Relaxed crystal structures

Fe2Co4GaAs (P4/mmm), relaxed in r2SCAN:
{"group": "P4/mmm", "cell": {"a": 4.036, "c": 5.72}, "sites": [["Ga", "1a", 0, 0, 0], ["As", "1d", 0.5, 0.5, 0.5], ["Fe", "1b", 0, 0, 0.5], ["Fe", "1c", 0.5, 0.5, 0], ["Co", "4i", 0, 0.5, 0.2538]]}

Fe2Co4GaSi (R-3m), relaxed in r2SCAN:
{"group": "R-3m", "cell": {"a": 3.982, "c": 19.519}, "sites": [["Ga", "3a", 0, 0, 0], ["Si", "3b", 0, 0, 0.5], ["Co", "6c", 0, 0, 0.1276], ["Fe", "6c", 0, 0, 0.2505], ["Co", "6c", 0, 0, 0.3779]]}

Fe2Co4GaSi (I41/amd), relaxed in r2SCAN:
{"group": "I4_1/amd", "origin": 1, "cell": {"a": 5.637, "c": 11.245}, "sites": [["Ga", "4a", 0, 0, 0], ["Si", "4b", 0, 0, 0.5], ["Fe", "8e", 0, 0, 0.2477], ["Co", "16f", 0.2597, 0.25, 0.125]]}
